Relaxed structures from a DFT study of Ir(CH2CHCH2)(CH2CHCH) adsorbed on Ir(111)

They can include metastable forms and reference structures, such as a clean host or a free molecule. Learned potentials proposed many of the starting structures, and made any amorphous part.

A slab (C6H9Ir97), relaxed in rev-vdW-DF2 with the first 64 atoms held:
112
Lattice="10.9144 0 0 -5.4572 9.4522 0 0 0 30" pbc="T T F"
Ir 1.364 0.788 6
Ir 4.093 0.788 6
Ir 6.822 0.788 6
Ir 9.55 0.788 6
Ir 0 3.151 6
Ir 2.729 3.151 6
Ir 5.457 3.151 6
Ir 8.186 3.151 6
Ir -1.364 5.514 6
Ir 1.364 5.514 6
Ir 4.093 5.514 6
Ir 6.822 5.514 6
Ir -2.729 7.877 6
Ir 0 7.877 6
Ir 2.729 7.877 6
Ir 5.457 7.877 6
Ir 0 0 8.228
Ir 2.729 0 8.228
Ir 5.457 0 8.228
Ir 8.186 0 8.228
Ir -1.364 2.363 8.228
Ir 1.364 2.363 8.228
Ir 4.093 2.363 8.228
Ir 6.822 2.363 8.228
Ir -2.729 4.726 8.228
Ir 0 4.726 8.228
Ir 2.729 4.726 8.228
Ir 5.457 4.726 8.228
Ir -4.093 7.089 8.228
Ir -1.364 7.089 8.228
Ir 1.364 7.089 8.228
Ir 4.093 7.089 8.228
Ir 0 1.575 10.456
Ir 2.729 1.575 10.456
Ir 5.457 1.575 10.456
Ir 8.186 1.575 10.456
Ir -1.364 3.938 10.456
Ir 1.364 3.938 10.456
Ir 4.093 3.938 10.456
Ir 6.822 3.938 10.456
Ir -2.729 6.301 10.456
Ir 0 6.301 10.456
Ir 2.729 6.301 10.456
Ir 5.457 6.301 10.456
Ir -4.093 8.665 10.456
Ir -1.364 8.665 10.456
Ir 1.364 8.665 10.456
Ir 4.093 8.665 10.456
Ir 1.364 0.788 12.684
Ir 4.093 0.788 12.684
Ir 6.822 0.788 12.684
Ir 9.55 0.788 12.684
Ir 0 3.151 12.684
Ir 2.729 3.151 12.684
Ir 5.457 3.151 12.684
Ir 8.186 3.151 12.684
Ir -1.364 5.514 12.684
Ir 1.364 5.514 12.684
Ir 4.093 5.514 12.684
Ir 6.822 5.514 12.684
Ir -2.729 7.877 12.684
Ir 0 7.877 12.684
Ir 2.729 7.877 12.684
Ir 5.457 7.877 12.684
Ir 0.001 0.001 14.922
Ir 2.725 0.005 14.911
Ir 5.461 0.003 14.898
Ir 4.066 2.348 14.916
Ir -1.352 2.357 14.89
Ir 1.363 2.363 14.932
Ir 6.819 2.358 14.894
Ir -2.72 4.725 14.884
Ir 0.028 4.717 14.917
Ir 2.727 4.717 14.913
Ir 5.448 4.724 14.899
Ir -4.092 7.103 14.888
Ir -1.352 7.087 14.895
Ir 1.383 7.086 14.887
Ir 4.102 7.107 14.914
Ir 2.754 9.441 14.918
Ir 5.483 1.567 17.08
Ir 8.181 1.594 17.065
Ir -0.071 1.664 17.088
Ir 6.833 3.937 17.069
Ir -1.383 3.952 17.059
Ir 4.141 3.951 17.059
Ir -2.71 6.277 17.069
Ir 0.018 6.324 17.068
Ir 2.741 6.324 17.066
Ir 5.49 6.291 17.073
Ir -3.993 8.545 17.095
Ir -1.31 8.65 17.077
Ir 1.381 8.662 17.076
Ir 2.758 1.554 17.238
Ir 1.387 3.987 17.322
Ir 4.121 8.65 17.306
Ir 0.948 0.653 19.045
C 2.463 1.953 19.301
C 2.216 3.406 19.358
C 0.949 4.058 19.439
C 3.911 8.629 19.488
H 3.099 4.01 19.617
H 0.063 3.464 19.674
H 3.462 7.64 19.655
H 3.19 9.426 19.711
H 0.923 5.087 19.805
H 3.33 1.617 19.892
C 5.168 8.791 20.245
H 5.745 7.876 20.426
C 0.055 0.521 20.974
H -0.696 1.307 21.108
H 0.799 0.453 21.772

A slab (C6H9Ir97), relaxed in rev-vdW-DF2 with the first 64 atoms held:
112
Lattice="10.9144 0 0 -5.4572 9.4522 0 0 0 30" pbc="T T F"
Ir 1.364 0.788 6
Ir 4.093 0.788 6
Ir 6.822 0.788 6
Ir 9.55 0.788 6
Ir 0 3.151 6
Ir 2.729 3.151 6
Ir 5.457 3.151 6
Ir 8.186 3.151 6
Ir -1.364 5.514 6
Ir 1.364 5.514 6
Ir 4.093 5.514 6
Ir 6.822 5.514 6
Ir -2.729 7.877 6
Ir 0 7.877 6
Ir 2.729 7.877 6
Ir 5.457 7.877 6
Ir 0 0 8.228
Ir 2.729 0 8.228
Ir 5.457 0 8.228
Ir 8.186 0 8.228
Ir -1.364 2.363 8.228
Ir 1.364 2.363 8.228
Ir 4.093 2.363 8.228
Ir 6.822 2.363 8.228
Ir -2.729 4.726 8.228
Ir 0 4.726 8.228
Ir 2.729 4.726 8.228
Ir 5.457 4.726 8.228
Ir -4.093 7.089 8.228
Ir -1.364 7.089 8.228
Ir 1.364 7.089 8.228
Ir 4.093 7.089 8.228
Ir 0 1.575 10.456
Ir 2.729 1.575 10.456
Ir 5.457 1.575 10.456
Ir 8.186 1.575 10.456
Ir -1.364 3.938 10.456
Ir 1.364 3.938 10.456
Ir 4.093 3.938 10.456
Ir 6.822 3.938 10.456
Ir -2.729 6.301 10.456
Ir 0 6.301 10.456
Ir 2.729 6.301 10.456
Ir 5.457 6.301 10.456
Ir -4.093 8.665 10.456
Ir -1.364 8.665 10.456
Ir 1.364 8.665 10.456
Ir 4.093 8.665 10.456
Ir 1.364 0.788 12.684
Ir 4.093 0.788 12.684
Ir 6.822 0.788 12.684
Ir 9.55 0.788 12.684
Ir 0 3.151 12.684
Ir 2.729 3.151 12.684
Ir 5.457 3.151 12.684
Ir 8.186 3.151 12.684
Ir -1.364 5.514 12.684
Ir 1.364 5.514 12.684
Ir 4.093 5.514 12.684
Ir 6.822 5.514 12.684
Ir -2.729 7.877 12.684
Ir 0 7.877 12.684
Ir 2.729 7.877 12.684
Ir 5.457 7.877 12.684
Ir 4.093 2.349 14.895
Ir -1.361 2.366 14.896
Ir 1.365 2.353 14.896
Ir 6.821 2.355 14.892
Ir -2.723 4.738 14.905
Ir 0.004 4.744 14.913
Ir 2.734 4.724 14.892
Ir 5.463 4.727 14.891
Ir -4.078 7.11 14.926
Ir -1.373 7.098 14.897
Ir 1.356 7.088 14.895
Ir 4.102 7.09 14.892
Ir -5.43 9.44 14.929
Ir -2.722 9.435 14.922
Ir -0.018 9.435 14.922
Ir 2.728 9.447 14.898
Ir -0.01 1.586 17.078
Ir 2.737 1.611 17.062
Ir 5.472 1.58 17.07
Ir 8.184 1.57 17.081
Ir -1.353 3.908 17.077
Ir 1.386 3.924 17.08
Ir 4.106 3.931 17.082
Ir 6.825 3.919 17.079
Ir -2.772 6.239 17.104
Ir 0.068 6.259 17.113
Ir 2.746 6.292 17.077
Ir 5.445 6.272 17.063
Ir 1.397 8.666 17.077
Ir 4.073 8.659 17.072
Ir -1.332 8.664 17.233
Ir -4.138 8.675 17.313
Ir -1.283 6.816 19.186
C -1.829 8.802 19.221
C -3.267 9.124 19.324
C -4.357 8.204 19.413
H 1.982 0.706 19.634
H 6.758 7.147 19.607
H 4.267 0.027 19.802
H 5.61 8.573 19.814
H -1.497 4.045 19.896
C -1.637 5.018 20.372
H 0.509 5.351 20.682
H -2.625 5.175 20.819
C -0.502 5.733 20.848
C -0.728 7.083 21.262
H 0.128 7.73 21.464
H -1.641 7.335 21.811

A slab (C6H9Ir97), relaxed in rev-vdW-DF2 with the first 64 atoms held:
112
Lattice="10.9144 0 0 -5.4572 9.4522 0 0 0 30" pbc="T T F"
Ir 1.364 0.788 6
Ir 4.093 0.788 6
Ir 6.822 0.788 6
Ir 9.55 0.788 6
Ir 0 3.151 6
Ir 2.729 3.151 6
Ir 5.457 3.151 6
Ir 8.186 3.151 6
Ir -1.364 5.514 6
Ir 1.364 5.514 6
Ir 4.093 5.514 6
Ir 6.822 5.514 6
Ir -2.729 7.877 6
Ir 0 7.877 6
Ir 2.729 7.877 6
Ir 5.457 7.877 6
Ir 0 0 8.228
Ir 2.729 0 8.228
Ir 5.457 0 8.228
Ir 8.186 0 8.228
Ir -1.364 2.363 8.228
Ir 1.364 2.363 8.228
Ir 4.093 2.363 8.228
Ir 6.822 2.363 8.228
Ir -2.729 4.726 8.228
Ir 0 4.726 8.228
Ir 2.729 4.726 8.228
Ir 5.457 4.726 8.228
Ir -4.093 7.089 8.228
Ir -1.364 7.089 8.228
Ir 1.364 7.089 8.228
Ir 4.093 7.089 8.228
Ir 0 1.575 10.456
Ir 2.729 1.575 10.456
Ir 5.457 1.575 10.456
Ir 8.186 1.575 10.456
Ir -1.364 3.938 10.456
Ir 1.364 3.938 10.456
Ir 4.093 3.938 10.456
Ir 6.822 3.938 10.456
Ir -2.729 6.301 10.456
Ir 0 6.301 10.456
Ir 2.729 6.301 10.456
Ir 5.457 6.301 10.456
Ir -4.093 8.665 10.456
Ir -1.364 8.665 10.456
Ir 1.364 8.665 10.456
Ir 4.093 8.665 10.456
Ir 1.364 0.788 12.684
Ir 4.093 0.788 12.684
Ir 6.822 0.788 12.684
Ir 9.55 0.788 12.684
Ir 0 3.151 12.684
Ir 2.729 3.151 12.684
Ir 5.457 3.151 12.684
Ir 8.186 3.151 12.684
Ir -1.364 5.514 12.684
Ir 1.364 5.514 12.684
Ir 4.093 5.514 12.684
Ir 6.822 5.514 12.684
Ir -2.729 7.877 12.684
Ir 0 7.877 12.684
Ir 2.729 7.877 12.684
Ir 5.457 7.877 12.684
Ir -0.003 0.009 14.895
Ir 2.733 0.004 14.888
Ir 5.469 0.005 14.892
Ir 8.191 0.027 14.917
Ir 1.367 2.372 14.896
Ir 4.107 2.368 14.918
Ir 6.825 2.374 14.912
Ir 9.538 2.363 14.926
Ir -2.714 4.706 14.92
Ir -0.016 4.707 14.928
Ir 2.75 4.715 14.917
Ir 5.455 4.715 14.923
Ir -1.361 7.082 14.881
Ir 1.367 7.083 14.891
Ir 4.09 7.088 14.89
Ir 6.822 7.085 14.888
Ir 0.043 1.543 17.068
Ir 5.372 1.469 17.089
Ir 2.719 1.57 17.078
Ir 1.391 3.932 17.072
Ir 6.842 4.075 17.077
Ir -2.718 6.336 17.058
Ir 0.019 6.322 17.065
Ir 2.734 6.316 17.071
Ir 5.451 6.344 17.071
Ir -1.357 8.644 17.066
Ir 1.371 8.64 17.072
Ir -4.085 8.662 17.081
Ir 4.107 8.658 17.077
Ir 8.187 1.56 17.213
Ir 4.104 3.926 17.311
Ir -1.303 3.959 17.307
Ir 6.475 2.684 19.029
C 8.359 2.019 19.277
C -1.42 2.958 19.344
C -1.491 4.381 19.423
C 3.95 4.128 19.49
H -0.459 2.495 19.611
H -2.452 4.852 19.646
H 2.87 4.015 19.66
H 4.273 5.155 19.704
H -0.617 4.919 19.797
H 8.493 1.102 19.872
C 4.729 3.124 20.238
H 4.225 2.169 20.43
C 5.94 3.414 20.95
H 6.25 4.458 21.075
H 6.251 2.742 21.755

A slab (C6H9Ir97), relaxed in rev-vdW-DF2 with the first 64 atoms held:
112
Lattice="10.9144 0 0 -5.4572 9.4522 0 0 0 30" pbc="T T F"
Ir 1.364 0.788 6
Ir 4.093 0.788 6
Ir 6.822 0.788 6
Ir 9.55 0.788 6
Ir 0 3.151 6
Ir 2.729 3.151 6
Ir 5.457 3.151 6
Ir 8.186 3.151 6
Ir -1.364 5.514 6
Ir 1.364 5.514 6
Ir 4.093 5.514 6
Ir 6.822 5.514 6
Ir -2.729 7.877 6
Ir 0 7.877 6
Ir 2.729 7.877 6
Ir 5.457 7.877 6
Ir 0 0 8.228
Ir 2.729 0 8.228
Ir 5.457 0 8.228
Ir 8.186 0 8.228
Ir -1.364 2.363 8.228
Ir 1.364 2.363 8.228
Ir 4.093 2.363 8.228
Ir 6.822 2.363 8.228
Ir -2.729 4.726 8.228
Ir 0 4.726 8.228
Ir 2.729 4.726 8.228
Ir 5.457 4.726 8.228
Ir -4.093 7.089 8.228
Ir -1.364 7.089 8.228
Ir 1.364 7.089 8.228
Ir 4.093 7.089 8.228
Ir 0 1.575 10.456
Ir 2.729 1.575 10.456
Ir 5.457 1.575 10.456
Ir 8.186 1.575 10.456
Ir -1.364 3.938 10.456
Ir 1.364 3.938 10.456
Ir 4.093 3.938 10.456
Ir 6.822 3.938 10.456
Ir -2.729 6.301 10.456
Ir 0 6.301 10.456
Ir 2.729 6.301 10.456
Ir 5.457 6.301 10.456
Ir -4.093 8.665 10.456
Ir -1.364 8.665 10.456
Ir 1.364 8.665 10.456
Ir 4.093 8.665 10.456
Ir 1.364 0.788 12.684
Ir 4.093 0.788 12.684
Ir 6.822 0.788 12.684
Ir 9.55 0.788 12.684
Ir 0 3.151 12.684
Ir 2.729 3.151 12.684
Ir 5.457 3.151 12.684
Ir 8.186 3.151 12.684
Ir -1.364 5.514 12.684
Ir 1.364 5.514 12.684
Ir 4.093 5.514 12.684
Ir 6.822 5.514 12.684
Ir -2.729 7.877 12.684
Ir 0 7.877 12.684
Ir 2.729 7.877 12.684
Ir 5.457 7.877 12.684
Ir 0.02 0.014 14.9
Ir 2.736 0.017 14.911
Ir 5.457 0.011 14.891
Ir 8.205 0.002 14.898
Ir 1.376 2.349 14.923
Ir -1.355 2.36 14.908
Ir 4.1 2.363 14.908
Ir 6.819 2.369 14.94
Ir 0 4.717 14.886
Ir 2.734 4.714 14.887
Ir 5.455 4.716 14.937
Ir 8.162 4.7 14.915
Ir -1.37 7.084 14.892
Ir 1.377 7.091 14.884
Ir 4.116 7.088 14.908
Ir 6.82 7.078 14.904
Ir 5.547 1.46 17.105
Ir 8.248 1.544 17.082
Ir -1.335 3.933 17.07
Ir 1.349 3.985 17.054
Ir 4.028 4.022 17.086
Ir -2.679 6.301 17.056
Ir 0.017 6.304 17.068
Ir 2.728 6.314 17.064
Ir -4.069 8.641 17.05
Ir -1.331 8.632 17.066
Ir 1.387 8.639 17.067
Ir 4.117 8.669 17.073
Ir 0.043 1.574 17.232
Ir 2.742 1.552 17.239
Ir 5.464 6.322 17.186
Ir 6.857 3.928 17.317
Ir 4.688 2.733 19.059
C 2.148 1.329 19.332
C 0.687 1.679 19.271
C 5.695 6.042 19.28
C 6.716 4.977 19.37
H 2.3 0.251 19.498
C 6.441 3.579 19.461
H 0.484 2.698 19.632
H 7.72 5.299 19.68
H 4.716 5.74 19.676
H 6.033 6.989 19.719
H 0.048 0.952 19.799
H 7.214 2.932 19.902
C 3.085 2.133 20.193
H 2.63 3.063 20.582
H 3.521 1.535 21.015

A slab (C6H9Ir97), relaxed in rev-vdW-DF2 with the first 64 atoms held:
112
Lattice="10.9144 0 0 -5.4572 9.4522 0 0 0 30" pbc="T T F"
Ir 1.364 0.788 6
Ir 4.093 0.788 6
Ir 6.822 0.788 6
Ir 9.55 0.788 6
Ir 0 3.151 6
Ir 2.729 3.151 6
Ir 5.457 3.151 6
Ir 8.186 3.151 6
Ir -1.364 5.514 6
Ir 1.364 5.514 6
Ir 4.093 5.514 6
Ir 6.822 5.514 6
Ir -2.729 7.877 6
Ir 0 7.877 6
Ir 2.729 7.877 6
Ir 5.457 7.877 6
Ir 0 0 8.228
Ir 2.729 0 8.228
Ir 5.457 0 8.228
Ir 8.186 0 8.228
Ir -1.364 2.363 8.228
Ir 1.364 2.363 8.228
Ir 4.093 2.363 8.228
Ir 6.822 2.363 8.228
Ir -2.729 4.726 8.228
Ir 0 4.726 8.228
Ir 2.729 4.726 8.228
Ir 5.457 4.726 8.228
Ir -4.093 7.089 8.228
Ir -1.364 7.089 8.228
Ir 1.364 7.089 8.228
Ir 4.093 7.089 8.228
Ir 0 1.575 10.456
Ir 2.729 1.575 10.456
Ir 5.457 1.575 10.456
Ir 8.186 1.575 10.456
Ir -1.364 3.938 10.456
Ir 1.364 3.938 10.456
Ir 4.093 3.938 10.456
Ir 6.822 3.938 10.456
Ir -2.729 6.301 10.456
Ir 0 6.301 10.456
Ir 2.729 6.301 10.456
Ir 5.457 6.301 10.456
Ir -4.093 8.665 10.456
Ir -1.364 8.665 10.456
Ir 1.364 8.665 10.456
Ir 4.093 8.665 10.456
Ir 1.364 0.788 12.684
Ir 4.093 0.788 12.684
Ir 6.822 0.788 12.684
Ir 9.55 0.788 12.684
Ir 0 3.151 12.684
Ir 2.729 3.151 12.684
Ir 5.457 3.151 12.684
Ir 8.186 3.151 12.684
Ir -1.364 5.514 12.684
Ir 1.364 5.514 12.684
Ir 4.093 5.514 12.684
Ir 6.822 5.514 12.684
Ir -2.729 7.877 12.684
Ir 0 7.877 12.684
Ir 2.729 7.877 12.684
Ir 5.457 7.877 12.684
Ir 5.458 0.005 14.894
Ir 8.189 0.013 14.911
Ir -1.361 2.359 14.93
Ir 1.365 2.357 14.894
Ir 4.091 2.365 14.896
Ir 6.84 2.361 14.909
Ir -2.702 4.714 14.922
Ir -0.003 4.707 14.932
Ir 2.731 4.714 14.893
Ir 5.476 4.726 14.896
Ir -4.084 7.102 14.912
Ir -1.365 7.084 14.9
Ir 1.366 7.09 14.894
Ir 4.098 7.094 14.886
Ir -5.436 9.442 14.913
Ir -2.736 9.451 14.916
Ir -0.05 1.5 17.051
Ir 2.782 1.572 17.117
Ir 5.444 1.575 17.075
Ir 1.396 4.028 17.106
Ir 4.123 3.95 17.076
Ir 6.798 3.963 17.065
Ir -2.712 6.308 17.084
Ir 0.005 6.335 17.082
Ir 2.74 6.301 17.072
Ir 5.451 6.3 17.071
Ir 4.089 8.637 17.061
Ir -1.348 8.669 17.083
Ir 1.363 8.658 17.078
Ir 8.166 1.566 17.172
Ir -1.365 3.956 17.309
Ir -4.066 8.643 17.256
Ir 0.986 2.37 19.037
C 8.373 1.908 19.267
C 8.92 3.281 19.379
C -0.612 3.624 19.383
C -4.155 8.783 19.41
H 9.057 1.135 19.639
H 7.379 1.812 19.722
H -3.478 7.976 19.736
H 5.726 8.518 19.679
H 8.225 4.037 19.768
H -0.359 4.592 19.837
C 1.709 0.624 20.052
H 2.79 0.744 20.195
C 0.841 1.396 20.909
H -0.161 1.031 21.154
H 1.297 2.01 21.695
